Relaxed crystal structures

Ba2YV3O11 (P21/c), relaxed in r2SCAN+U:
{"group": "P2_1/c", "cell": {"a": 12.338, "b": 7.673, "c": 11.177, "beta": 104.05}, "sites": [["Ba", "4e", 0.0535, 0.2444, 0.3917], ["Ba", "4e", 0.2734, 0.7254, 0.9461], ["Y", "4e", 0.4886, 0.01, 0.2179], ["V", "4e", 0.1809, 0.0165, 0.1753], ["V", "4e", 0.1912, 0.022, 0.6776], ["V", "4e", 0.4073, 0.2448, 0.9803], ["O", "4e", 0.1067, 0.5606, 0.7708], ["O", "4e", 0.1192, 0.5619, 0.0437], ["O", "4e", 0.1218, 0.5588, 0.5353], ["O", "4e", 0.1328, 0.5539, 0.2862], ["O", "4e", 0.1645, 0.2518, 0.6683], ["O", "4e", 0.2875, 0.1455, 0.4491], ["O", "4e", 0.3141, 0.5591, 0.7233], ["O", "4e", 0.3273, 0.5433, 0.2079], ["O", "4e", 0.3865, 0.0297, 1.0034], ["O", "4e", 0.4798, 0.232, 0.3633], ["O", "4e", 0.4927, 0.2006, 0.6232]]}

Sr16V12O39 (P-1), relaxed in r2SCAN+U:
{"group": "P-1", "cell": {"a": 7.839, "b": 7.726, "c": 14.102, "alpha": 82.12, "beta": 82.01, "gamma": 89.99}, "sites": [["Sr", "2i", 0.9648, 0.2266, 0.1409], ["Sr", "2i", 0.9648, 0.7032, 0.1408], ["Sr", "2i", 0.4653, 0.2257, 0.139], ["Sr", "2i", 0.4651, 0.7046, 0.1388], ["Sr", "2i", 0.8982, 0.1493, 0.4038], ["Sr", "2i", 0.8982, 0.649, 0.4038], ["Sr", "2i", 0.4004, 0.143, 0.4025], ["Sr", "2i", 0.4001, 0.6552, 0.4022], ["V", "2i", 0.2657, -0.0001, 0], ["V", "2i", 0.2492, 0.5, 0.0001], ["V", "2i", 0.1774, 0.9302, 0.2792], ["V", "2i", 0.6833, 0.9297, 0.2792], ["V", "2i", 0.1811, 0.4304, 0.2783], ["V", "2i", 0.6797, 0.4305, 0.2783], ["O", "1d", 0.5, 0, 0], ["O", "1c", 0, 0.5, 0], ["O", "1e", 0.5, 0.5, 0], ["O", "2i", 0.2477, 0.2508, -0.0002], ["O", "2i", 0.2476, 0.7491, 0.0002], ["O", "2i", 0.1775, 0.9685, 0.1266], ["O", "2i", 0.7598, 0.969, 0.1264], ["O", "2i", 0.2154, 0.4635, 0.1447], ["O", "2i", 0.7123, 0.4631, 0.1446], ["O", "2i", 0.9281, 0.9277, 0.2876], ["O", "2i", 0.4347, 0.9344, 0.2615], ["O", "2i", 0.9306, 0.4308, 0.2777], ["O", "2i", 0.4303, 0.4303, 0.2787], ["O", "2i", 0.1809, 0.1721, 0.2749], ["O", "2i", 0.6817, 0.1721, 0.2753], ["O", "2i", 0.181, 0.6902, 0.2748], ["O", "2i", 0.6819, 0.6904, 0.2738], ["O", "2i", 0.1593, 0.8949, 0.4189], ["O", "2i", 0.6317, 0.8925, 0.4187], ["O", "2i", 0.1446, 0.3964, 0.4149], ["O", "2i", 0.6479, 0.3991, 0.4145]]}
